Relaxed structures from a DFT study of interstitial O near the interface of amorphous Al2O3 on amorphous InGaZnO4

They can include metastable forms and reference structures, such as a clean host or a free molecule. Learned potentials proposed many of the starting structures, and made any amorphous part.

A periodic cell (Al52Ga20In20O159Zn20, charge -1, net moment 1 μB), relaxed in r2SCAN:
271
Lattice="11 0 0 0 11 0 0 0 25.6374" pbc="T T T"
O 7.583 9.483 0.232
O 0.265 9.909 0.264
Ga 8.292 3.757 0.394
In 2.573 3.954 0.533
Zn 6.92 0.229 0.696
Zn 3.523 0.522 0.699
O 5.746 7.234 0.753
Ga 5.704 5.332 1.129
In 10.969 6.127 1.133
In 3.595 7.53 1.097
O 1.397 7.709 1.129
In 9.408 9.067 1.076
O 5.857 3.194 1.227
O 9.005 5.319 1.16
O 3.849 5.406 1.337
O 3.352 9.791 1.612
O 3.076 2.184 1.652
O 9.077 2.642 1.663
Zn 10.985 2.869 1.674
O 0.409 0.945 1.774
Zn 1.474 9.623 1.851
O 0.951 4.46 2.166
O 5.828 0.251 2.365
O 9.688 7.527 2.545
Ga 5.84 2.07 2.613
O 8.835 10.537 2.558
O 6.426 5.535 2.907
Zn 8.496 5.803 3.01
O 4.344 7.696 3.113
Ga 10.406 0.275 3.153
Ga 2.88 2.002 3.452
O 0.45 9.701 3.519
In 4.34 9.869 3.493
Zn 8.883 2.823 3.575
O 1.125 6.699 3.701
O 7.186 2.03 3.875
O 4.629 2.655 3.913
Zn 5.037 4.662 4.019
Ga 1.372 4.855 3.963
Ga 10.794 7.945 3.971
O 2.957 0.337 4.168
O 1.645 2.983 4.342
O 9.384 4.512 4.288
Zn 2.937 7.098 4.309
In 6.093 7.314 4.306
In 7.475 10.893 4.253
O 6.094 9.376 4.484
O 10.12 1.423 4.558
O 3.241 5.157 4.565
O 7.987 6.882 5.026
Zn 1.658 10.15 5.035
O 3.031 8.818 5.154
Ga 5.75 2.378 5.536
Zn 0.121 2.905 5.645
O 6.215 4.185 5.562
O 8.836 10.084 5.655
O 10.718 8.084 5.764
O 0.866 4.875 5.879
O 6.644 0.875 6.025
In 8.313 4.968 5.991
O 5.101 6.787 6.12
In 2.802 4.018 6.366
O 4.145 2.299 6.569
In 9.856 0.507 6.742
Zn 0.342 6.501 6.738
In 8.755 8.22 6.677
O 0.924 10.715 6.739
In 3.97 8.28 6.955
Zn 2.765 0.885 7.073
O 9.72 2.624 7.06
O 1.502 2.504 7.154
O 4.213 10.373 7.338
Zn 5.67 5.365 7.387
O 9.46 6.244 7.388
O 1.835 7.62 7.589
O 7.449 4.438 7.827
O 7.044 8.779 7.819
In 6.422 10.813 7.766
Ga 0.879 9.22 7.858
O 4.001 4.49 8.014
O 8.458 0.399 8.367
In 8.081 2.563 8.544
Ga 4.389 2.699 8.53
O 10.168 8.899 8.464
O 6.06 1.893 8.631
In 0.273 3.068 8.775
Zn 8.572 5.527 9.036
O 3.325 1.157 9.078
O 4.234 8.304 9.075
Ga 3.891 10.197 9.237
O 10.947 1.059 9.319
O 5.938 6.089 9.274
O 1.975 9.729 9.333
O 9.495 3.845 9.646
Zn 2.284 7.565 9.567
In 6.339 8.127 9.678
O 5.675 10.427 9.892
Zn 1.633 0.53 9.997
O 1.719 3.908 9.994
Ga 10.011 7.934 10.066
O 8.345 7.079 10.212
Ga 4.718 5.258 10.343
In 9.393 0.198 10.38
O 4.54 3.392 10.38
O 0.503 6.929 10.351
Zn 6.023 1.389 10.565
O 7.956 1.733 10.631
O 3.214 6.368 10.76
Ga 2.879 3.005 11.198
O 9.778 9.364 11.255
O 2.174 1.376 11.608
In 1.231 5.343 11.585
In 9.198 3.02 11.705
O 3.43 9.325 11.793
O 5.936 8.441 11.923
O 5.447 5.893 12.017
Zn 7.542 6.355 11.977
Ga 4.256 7.483 11.954
O 0.052 3.62 12.241
O 5.185 1.252 12.265
Zn 5.052 10.33 12.301
O 10.104 1.009 12.361
O 8.132 4.627 12.422
O 2.839 4.201 12.574
Ga 0.884 1.219 12.889
Ga 9.821 8.96 13.071
O 8.317 7.807 13.195
Ga 2.308 9.077 13.265
O 0.559 8.271 13.367
Zn 4.365 4.904 13.454
O 3.286 7.311 13.479
O 0.525 5.629 13.573
Ga 5.956 2.049 13.694
O 7.82 2.201 13.7
Ga 6.691 8.441 13.766
O 1.517 10.727 13.784
Al 0.125 3.974 14.038
O 6.267 10.208 14.002
O 5.909 3.855 14.073
Al 7.792 4.088 14.072
O 0.804 2.322 14.317
O 9.519 10.062 14.513
Al 0.619 6.982 14.615
In 9.327 1.202 14.827
O 9.483 3.764 14.766
O 7.518 5.575 15.052
O 3.067 9.209 15.067
O 5.705 7.627 15.154
O 5.305 1.419 15.349
Al 3.672 7.483 15.303
O 4.164 5.663 15.387
O 10.162 7.334 15.52
Al 1.892 10.441 15.525
Al 6.194 10.907 15.622
O 1.976 6.736 15.675
O 3.047 3.352 15.783
O 0.708 4.24 15.899
Al 5.888 5.521 15.869
Al 9.786 9.051 15.982
Al 1.386 2.471 16.058
Al 2.445 5.017 16.059
Al 8.627 6.527 16.116
O 7.816 0.384 16.155
O 2.232 0.945 16.281
O 8.153 8.329 16.327
O 0.441 9.709 16.315
Al 4.521 2.651 16.411
O 10.583 1.906 16.527
Al 9.861 3.691 16.619
O 5.488 9.715 16.715
O 5.657 3.989 16.841
Al 6.47 8.182 16.881
O 8.253 2.884 17.003
O 9.275 5.318 17.194
O 6.665 6.409 17.262
O 3.907 7.657 17.284
Al 7.861 1.21 17.745
O 2.379 5.207 17.839
O 2.722 10.138 17.774
O 4.212 1.798 17.916
Al 7.001 3.672 17.933
Al 4.192 9.295 17.855
O 1.558 2.585 18.034
Al 0.951 9.599 18.025
Al 2.574 1.006 18.154
Al 2.659 6.872 18.305
O 6.651 10.899 18.391
O 10.399 3.593 18.477
O 1.261 7.918 18.451
O 10.144 9.173 18.518
Al 10.861 1.817 18.566
O 9.287 0.877 18.747
O 6.628 2.131 18.669
O 6.588 8.361 18.703
O 0.844 0.219 18.786
Al 1.164 4.258 18.791
Al 9.413 5.071 19.107
Al 7.138 6.647 19.053
O 7.43 4.751 19.248
Al 10.61 7.53 19.24
O 8.9 6.858 19.251
O 0.193 5.768 19.374
Al 5.062 1.741 19.509
Al 9.436 10.36 19.642
O 4.497 9.333 19.669
Al 6.37 9.8 19.828
O 3.396 6.71 19.913
O 3.236 0.971 19.965
O 0.428 1.946 20.38
O 1.973 4.124 20.421
O 5.913 6.376 20.37
O 7.992 10.034 20.513
Al 0.969 0.243 20.672
O 5.663 0.445 20.669
Al 4.768 7.737 20.732
O 5.682 2.971 20.762
O 2.047 9.767 20.848
O 9.585 4.715 20.868
Al 3.719 10.524 20.884
Al 6.037 4.716 21.008
O 10.944 7.755 20.971
Al 2.854 5.506 21.102
O 10.405 10.488 21.073
Al 10.848 5.963 21.442
Al 1.237 2.932 21.538
O 6.12 8.789 21.486
Al 1.57 8.214 21.764
Al 6.555 1.706 21.864
O 4.284 4.775 21.872
O 1.582 6.302 22.011
O 3.538 8.105 22.037
Al 7.562 9.602 22.155
O 8.231 2.361 22.307
Al 8.948 4.202 22.413
O 7.189 4.869 22.409
O 1.013 0.532 22.493
O 2.663 2.51 22.607
O 0.135 3.712 22.63
O 3.894 10.954 22.694
Al 10.588 10.306 22.849
O 6.912 0.1 22.953
Al 4.132 3.404 22.989
O 9.782 5.997 22.951
O 9.045 9.119 23.015
O 5.577 2.378 23.23
Al 2.479 0.859 23.301
O 0.751 8.925 23.287
Al 9.315 7.482 23.733
Al 4.146 7.918 23.657
Al 6.635 5.771 23.82
O 5.106 6.51 23.792
Al 5.328 10.843 23.754
Al 8.715 1.78 23.926
O 10.008 0.566 24.195
O 9.269 3.58 24.323
Al 0.085 3.879 24.341
O 7.638 7.183 24.25
O 5.352 9.146 24.271
O 4.072 3.497 24.762
O 2.823 8.067 24.778
O 2.142 0.493 24.954
Al 1.041 8.414 25.013
Al 5.692 2.611 25.093
O 7.487 1.915 25.223
O 6.719 4.641 25.212
O 1.005 5.115 25.174
O 10.292 7.65 25.215
Al 6.552 8.22 25.215
O 5.165 0.785 25.263
O 0.584 2.555 25.392
Al 0.443 0.733 25.526

A periodic cell (Al52Ga20In20O159Zn20, charge -1, net moment 1 μB), relaxed in r2SCAN:
271
Lattice="11 0 0 0 11 0 0 0 25.6374" pbc="T T T"
O 7.602 9.492 0.255
O 0.296 9.912 0.292
Ga 8.306 3.775 0.414
In 2.592 3.948 0.534
Zn 6.924 0.244 0.673
Zn 3.564 0.519 0.698
O 5.753 7.212 0.722
Ga 5.717 5.319 1.137
In 10.982 6.135 1.143
In 3.611 7.52 1.096
O 1.419 7.706 1.136
In 9.431 9.08 1.096
O 5.872 3.204 1.226
O 9.011 5.337 1.181
O 3.862 5.398 1.343
O 3.103 2.184 1.645
O 3.379 9.778 1.595
O 9.094 2.649 1.667
Zn 10.999 2.875 1.694
O 0.434 0.957 1.798
Zn 1.507 9.614 1.87
O 0.963 4.468 2.169
O 5.809 0.259 2.32
Ga 5.847 2.068 2.607
O 9.709 7.533 2.559
O 8.867 10.539 2.581
O 6.438 5.533 2.913
Zn 8.514 5.81 3.036
O 4.37 7.693 3.105
Ga 10.438 0.276 3.176
Ga 2.89 1.997 3.442
O 0.477 9.699 3.531
In 4.378 9.868 3.471
Zn 8.884 2.816 3.578
O 1.147 6.705 3.704
O 7.197 2.007 3.864
O 4.638 2.652 3.909
Zn 5.053 4.657 4.027
Ga 1.391 4.858 3.96
Ga 10.816 7.947 3.983
O 2.98 0.325 4.136
O 1.66 2.981 4.337
O 9.392 4.497 4.303
Zn 2.963 7.096 4.302
In 6.108 7.308 4.314
In 7.518 10.892 4.275
O 6.138 9.37 4.447
O 10.131 1.425 4.571
O 3.255 5.155 4.565
O 8 6.864 5.032
Zn 1.703 10.147 5.033
O 3.065 8.81 5.15
Ga 5.73 2.361 5.539
Zn 0.106 2.919 5.627
O 6.222 4.16 5.569
O 8.867 10.095 5.688
O 10.724 8.073 5.775
O 0.868 4.872 5.867
O 6.607 0.847 6.005
In 8.319 4.947 6.008
O 5.11 6.779 6.122
In 2.795 4 6.353
O 4.123 2.28 6.565
Zn 0.34 6.486 6.744
In 8.761 8.216 6.683
O 0.955 10.694 6.73
In 9.898 0.517 6.786
O 9.691 2.647 7.048
In 3.964 8.259 6.965
Zn 2.744 0.873 7.087
O 1.48 2.501 7.141
Zn 5.662 5.357 7.394
O 9.465 6.231 7.402
O 4.195 10.353 7.35
O 1.832 7.603 7.594
In 6.399 10.79 7.749
O 7.435 4.443 7.842
O 7.036 8.758 7.813
Ga 0.878 9.205 7.857
O 3.987 4.478 8.004
O 8.424 0.394 8.34
In 8.052 2.559 8.54
Ga 4.369 2.69 8.529
O 10.164 8.894 8.468
O 6.034 1.879 8.611
In 0.248 3.065 8.756
Zn 8.573 5.512 9.049
O 3.307 1.148 9.083
O 4.215 8.283 9.085
O 10.934 1.01 9.173
O 5.917 6.083 9.282
O 1.955 9.719 9.343
Ga 3.869 10.176 9.25
Zn 2.267 7.543 9.574
O 9.482 3.823 9.656
In 6.325 8.117 9.679
O 5.67 10.395 9.871
Zn 1.594 0.535 9.981
O 1.677 3.895 10
Ga 9.996 7.916 10.066
O 8.328 7.063 10.217
In 9.386 0.175 10.304
O 4.516 3.387 10.377
Ga 4.702 5.251 10.352
O 0.484 6.91 10.357
Zn 6.013 1.339 10.535
O 7.928 1.716 10.603
O 3.193 6.349 10.77
Ga 2.856 2.998 11.188
O 9.731 9.351 11.232
O 2.138 1.377 11.596
In 1.194 5.319 11.601
In 9.169 2.975 11.709
O 3.414 9.323 11.779
O 5.914 8.436 11.948
O 5.429 5.886 12.028
Zn 7.538 6.348 11.99
Ga 4.234 7.472 11.96
O 10.125 0.982 12.173
O 5.189 1.212 12.238
O 0.016 3.598 12.276
Zn 5.039 10.303 12.326
O 8.141 4.619 12.433
O 2.806 4.179 12.579
Ga 0.826 1.229 12.864
Ga 9.784 9.001 13.05
O 8.305 7.816 13.206
Ga 2.269 9.084 13.236
Zn 4.352 4.861 13.444
O 0.51 8.285 13.364
O 3.232 7.319 13.466
Ga 5.992 2 13.648
O 0.464 5.622 13.578
O 7.861 2.175 13.7
Ga 6.68 8.444 13.784
O 1.479 10.735 13.753
O 5.903 3.804 14.008
O 6.273 10.21 14.04
Al 0.042 3.972 14.065
Al 7.755 4.094 14.076
O 0.609 2.255 14.352
O 9.483 10.101 14.507
Al 0.578 6.988 14.599
O 9.413 3.794 14.84
In 9.274 1.216 14.974
O 7.473 5.594 15.044
O 3.021 9.214 15.04
O 5.686 7.588 15.157
O 5.313 1.438 15.304
Al 3.613 7.494 15.289
O 4.116 5.671 15.351
O 10.136 7.327 15.534
Al 1.849 10.445 15.495
O 3.001 3.357 15.723
O 1.93 6.742 15.665
Al 6.167 10.922 15.669
O 0.671 4.239 15.895
Al 5.842 5.65 15.853
Al 2.41 5.025 16.037
Al 9.759 9.055 15.952
Al 1.33 2.483 16.058
Al 8.594 6.534 16.107
O 2.151 0.953 16.248
O 7.767 0.402 16.278
Al 4.523 2.713 16.314
O 8.127 8.344 16.293
O 0.4 9.716 16.301
O 10.529 1.933 16.608
Al 9.795 3.696 16.675
O 5.422 9.686 16.662
O 5.639 4.069 16.781
Al 6.46 8.23 16.887
O 8.164 2.889 17.087
O 9.187 5.319 17.226
O 6.663 6.447 17.287
O 3.882 7.658 17.271
O 2.693 10.152 17.721
O 4.225 1.779 17.757
O 2.374 5.214 17.822
Al 4.164 9.308 17.838
Al 7.72 1.247 17.898
Al 6.975 3.875 17.914
O 1.549 2.599 18.026
Al 0.937 9.623 18.007
Al 2.578 1.023 18.09
Al 2.655 6.876 18.309
O 6.368 0.136 18.496
O 10.384 3.623 18.503
O 1.277 7.952 18.454
O 10.151 9.199 18.54
Al 10.835 1.832 18.582
O 6.644 8.445 18.686
O 0.819 0.231 18.792
O 9.221 0.92 18.808
Al 1.166 4.27 18.787
O 6.55 2.456 18.858
Al 9.436 5.125 19.14
Al 7.177 6.76 19.073
Al 5.163 1.372 19.24
O 7.439 4.867 19.304
O 0.211 5.801 19.345
O 8.937 6.915 19.277
Al 10.646 7.567 19.256
O 4.496 9.342 19.659
Al 9.443 10.386 19.654
O 3.351 0.917 19.82
Al 6.364 9.88 19.785
O 3.425 6.718 19.904
O 0.445 1.95 20.385
O 1.959 4.136 20.424
O 5.957 6.469 20.389
O 7.976 10.096 20.498
Al 0.951 0.24 20.682
Al 4.778 7.784 20.735
O 5.62 0.481 20.813
O 6.004 3.02 20.788
O 9.639 4.749 20.886
O 2.073 9.813 20.868
Al 3.759 10.562 20.904
Al 6.221 4.808 20.962
O 0.005 7.772 20.984
Al 2.908 5.489 21.076
O 10.399 10.488 21.096
Al 1.235 2.945 21.549
Al 10.901 5.995 21.466
O 6.117 8.839 21.488
O 4.365 4.705 21.768
Al 1.62 8.238 21.782
Al 6.633 1.671 21.901
O 1.645 6.294 22.009
O 3.551 8.129 22.042
Al 7.57 9.62 22.141
O 8.309 2.346 22.35
Al 9.033 4.195 22.439
O 7.292 4.92 22.418
O 1.009 0.557 22.504
O 2.673 2.525 22.601
O 0.116 3.689 22.656
O 3.876 10.955 22.725
Al 10.6 10.312 22.873
O 6.947 0.097 22.998
Al 4.151 3.423 22.976
O 9.854 6.019 22.978
O 9.055 9.123 23.006
O 5.611 2.425 23.185
Al 2.477 0.874 23.318
O 0.774 8.938 23.302
O 5.115 6.475 23.722
Al 9.335 7.494 23.744
Al 4.167 7.898 23.657
Al 5.335 10.825 23.745
Al 6.664 5.778 23.821
Al 8.764 1.79 23.972
O 10.037 0.56 24.241
O 7.657 7.191 24.264
O 5.367 9.131 24.28
O 9.301 3.594 24.368
Al 0.11 3.885 24.37
O 4.092 3.51 24.746
O 2.841 8.042 24.774
O 2.159 0.5 24.97
Al 1.064 8.417 25.027
Al 5.72 2.639 25.075
O 5.18 0.809 25.226
O 7.502 1.927 25.23
O 6.731 4.635 25.204
O 1.031 5.126 25.183
O 10.306 7.668 25.23
Al 6.582 8.233 25.232
O 0.62 2.562 25.413
Al 0.472 0.735 25.559

A periodic cell (Al52Ga20In20O159Zn20, net moment 2 μB), relaxed in r2SCAN:
271
Lattice="11 0 0 0 11 0 0 0 25.6374" pbc="T T T"
O 7.584 9.478 0.248
O 0.271 9.906 0.265
Ga 8.292 3.758 0.389
In 2.567 3.94 0.537
Zn 6.93 0.236 0.696
Zn 3.537 0.516 0.699
O 5.713 7.192 0.683
Ga 5.693 5.298 1.126
O 8.993 5.325 1.147
In 10.964 6.122 1.137
In 3.578 7.51 1.102
O 1.391 7.706 1.131
In 9.417 9.07 1.087
O 5.864 3.195 1.222
O 3.84 5.388 1.348
O 3.356 9.779 1.604
O 3.086 2.176 1.653
O 9.074 2.643 1.657
Zn 10.981 2.866 1.677
O 0.411 0.945 1.776
Zn 1.479 9.624 1.855
O 0.945 4.457 2.168
O 5.82 0.256 2.349
O 9.689 7.522 2.547
Ga 5.832 2.073 2.611
O 8.835 10.543 2.557
O 6.421 5.539 2.898
Zn 8.491 5.801 3.003
O 4.355 7.69 3.104
Ga 10.409 0.275 3.157
Ga 2.879 2 3.453
O 0.45 9.699 3.52
In 4.342 9.867 3.485
Zn 8.879 2.821 3.571
O 1.129 6.699 3.701
O 7.18 2.032 3.873
O 4.627 2.66 3.914
Zn 5.034 4.667 4.017
Ga 1.371 4.853 3.965
Ga 10.796 7.941 3.973
O 2.959 0.333 4.163
O 1.645 2.982 4.343
O 9.381 4.512 4.279
Zn 2.943 7.096 4.305
In 6.096 7.316 4.314
In 7.476 10.896 4.253
O 6.095 9.379 4.474
O 10.117 1.425 4.559
O 3.24 5.158 4.57
O 7.988 6.881 5.029
Zn 1.662 10.148 5.036
O 3.037 8.815 5.146
Ga 5.748 2.378 5.535
Zn 0.126 2.9 5.648
O 6.213 4.19 5.566
O 8.834 10.081 5.651
O 10.719 8.083 5.767
O 0.863 4.873 5.88
O 6.648 0.88 6.026
In 8.325 4.969 5.988
O 5.099 6.786 6.123
In 2.8 4.022 6.372
O 4.144 2.302 6.573
In 9.849 0.508 6.735
Zn 0.344 6.501 6.739
In 8.755 8.221 6.676
O 0.922 10.718 6.737
In 3.965 8.279 6.955
Zn 2.761 0.886 7.077
O 9.722 2.625 7.064
O 1.502 2.506 7.161
O 4.21 10.371 7.34
Zn 5.676 5.359 7.376
O 9.462 6.243 7.39
O 1.834 7.623 7.589
O 7.45 4.44 7.822
O 7.041 8.779 7.815
In 6.422 10.812 7.763
Ga 0.874 9.221 7.854
O 4.007 4.493 8.022
O 8.459 0.399 8.368
In 8.079 2.56 8.543
Ga 4.388 2.695 8.53
O 10.163 8.902 8.463
O 6.059 1.892 8.634
In 0.266 3.069 8.777
Zn 8.568 5.53 9.034
O 3.323 1.155 9.083
O 4.229 8.301 9.08
Ga 3.888 10.197 9.237
O 5.936 6.088 9.265
O 1.971 9.728 9.331
O 10.943 1.071 9.351
O 9.483 3.847 9.649
Zn 2.276 7.574 9.568
In 6.337 8.129 9.674
O 5.673 10.421 9.893
Zn 1.632 0.524 10.003
O 1.708 3.914 9.998
Ga 10.006 7.94 10.063
O 8.339 7.083 10.211
Ga 4.7 5.256 10.319
In 9.384 0.197 10.386
O 4.533 3.39 10.379
O 0.497 6.937 10.354
Zn 6.019 1.384 10.562
O 7.951 1.729 10.637
O 3.203 6.369 10.756
Ga 2.871 3.005 11.191
O 9.776 9.368 11.259
O 2.164 1.382 11.614
In 1.219 5.35 11.583
In 9.186 3.023 11.706
O 3.427 9.324 11.792
Ga 4.25 7.484 11.948
O 5.934 8.433 11.927
O 5.438 5.886 12.001
Zn 7.537 6.358 11.971
O 0.036 3.633 12.245
O 5.178 1.25 12.26
Zn 5.052 10.327 12.296
O 10.088 1.015 12.404
O 8.129 4.634 12.429
O 2.839 4.209 12.567
Ga 0.881 1.222 12.898
Ga 9.818 8.954 13.071
O 8.316 7.8 13.2
Ga 2.306 9.079 13.264
Zn 4.365 4.912 13.444
O 0.558 8.27 13.375
O 3.289 7.312 13.48
O 0.54 5.627 13.582
Ga 5.948 2.057 13.681
O 7.81 2.211 13.705
Ga 6.692 8.443 13.765
O 1.51 10.727 13.786
Al 0.113 3.981 14.045
O 6.271 10.21 14.001
O 5.898 3.861 14.069
Al 7.783 4.093 14.077
O 0.806 2.338 14.317
O 9.513 10.047 14.519
Al 0.622 6.982 14.621
In 9.329 1.186 14.797
O 9.472 3.774 14.778
O 7.508 5.578 15.063
O 3.071 9.214 15.067
O 5.708 7.638 15.167
O 5.304 1.428 15.341
Al 3.671 7.489 15.302
O 4.162 5.669 15.385
O 10.166 7.318 15.535
Al 1.888 10.44 15.524
Al 6.2 10.921 15.613
O 1.978 6.745 15.686
O 3.038 3.358 15.776
O 0.697 4.246 15.915
Al 5.88 5.537 15.877
Al 9.791 9.04 15.983
Al 1.379 2.476 16.056
Al 2.442 5.023 16.058
Al 8.626 6.523 16.119
O 7.816 0.4 16.16
O 2.222 0.947 16.277
O 8.158 8.323 16.336
O 0.442 9.702 16.32
Al 4.515 2.66 16.395
O 10.57 1.907 16.525
Al 9.857 3.685 16.622
O 5.504 9.739 16.73
O 5.651 3.997 16.843
Al 6.474 8.191 16.882
O 8.235 2.89 17.038
O 9.24 5.303 17.213
O 6.66 6.412 17.281
O 3.919 7.667 17.284
Al 7.868 1.218 17.753
O 2.393 5.208 17.841
O 2.723 10.144 17.772
O 4.216 1.798 17.897
Al 6.988 3.707 17.941
Al 4.194 9.305 17.854
O 1.559 2.583 18.033
Al 0.955 9.598 18.029
Al 2.572 1.005 18.141
Al 2.672 6.875 18.302
O 6.618 10.941 18.393
O 10.399 3.59 18.48
O 1.275 7.92 18.462
O 10.153 9.167 18.531
Al 10.863 1.816 18.567
O 6.616 2.163 18.714
O 6.601 8.388 18.701
O 0.845 0.22 18.791
O 9.283 0.876 18.758
Al 1.173 4.257 18.781
Al 9.434 5.074 19.115
Al 7.146 6.682 19.059
Al 10.624 7.527 19.245
O 7.391 4.756 19.297
O 8.907 6.855 19.258
O 0.2 5.766 19.359
Al 5.027 1.71 19.503
Al 9.44 10.356 19.646
O 4.498 9.344 19.67
Al 6.366 9.815 19.832
O 3.416 6.712 19.91
O 3.267 0.967 19.955
O 0.429 1.945 20.383
O 1.98 4.119 20.413
O 5.932 6.413 20.382
O 7.989 10.043 20.508
Al 0.952 0.241 20.68
O 5.684 0.46 20.677
O 5.717 2.981 20.723
Al 4.771 7.75 20.738
O 2.036 9.771 20.842
Al 6.128 4.737 20.947
O 9.596 4.715 20.869
Al 3.702 10.51 20.892
O 10.959 7.738 20.979
Al 2.873 5.495 21.081
O 10.399 10.479 21.085
Al 1.242 2.933 21.538
Al 10.864 5.949 21.464
O 6.116 8.808 21.488
O 4.321 4.74 21.829
Al 1.58 8.215 21.771
Al 6.576 1.681 21.872
O 1.609 6.295 22.004
O 3.537 8.127 22.034
Al 7.568 9.601 22.153
O 8.244 2.348 22.303
Al 8.968 4.196 22.42
O 7.216 4.867 22.393
O 1.016 0.534 22.495
O 2.668 2.513 22.604
O 0.145 3.73 22.626
O 3.894 10.952 22.69
Al 10.59 10.301 22.862
O 6.913 0.092 22.96
Al 4.134 3.409 22.996
O 9.79 5.993 22.96
O 9.046 9.112 23.016
O 5.583 2.392 23.2
Al 2.482 0.862 23.305
O 0.757 8.922 23.289
O 5.071 6.455 23.712
Al 9.307 7.476 23.738
Al 4.138 7.899 23.655
Al 6.631 5.756 23.802
Al 5.326 10.819 23.752
Al 8.726 1.776 23.929
O 10.014 0.56 24.199
O 7.617 7.179 24.233
O 9.278 3.574 24.317
Al 0.093 3.881 24.343
O 5.353 9.118 24.264
O 4.077 3.494 24.762
O 2.819 8.039 24.775
O 2.15 0.492 24.956
Al 1.039 8.406 25.017
Al 5.703 2.613 25.081
O 5.168 0.784 25.242
O 7.489 1.912 25.214
O 6.712 4.623 25.188
O 1.008 5.117 25.175
O 10.284 7.651 25.218
Al 6.565 8.225 25.223
O 0.594 2.554 25.391
Al 0.452 0.731 25.533
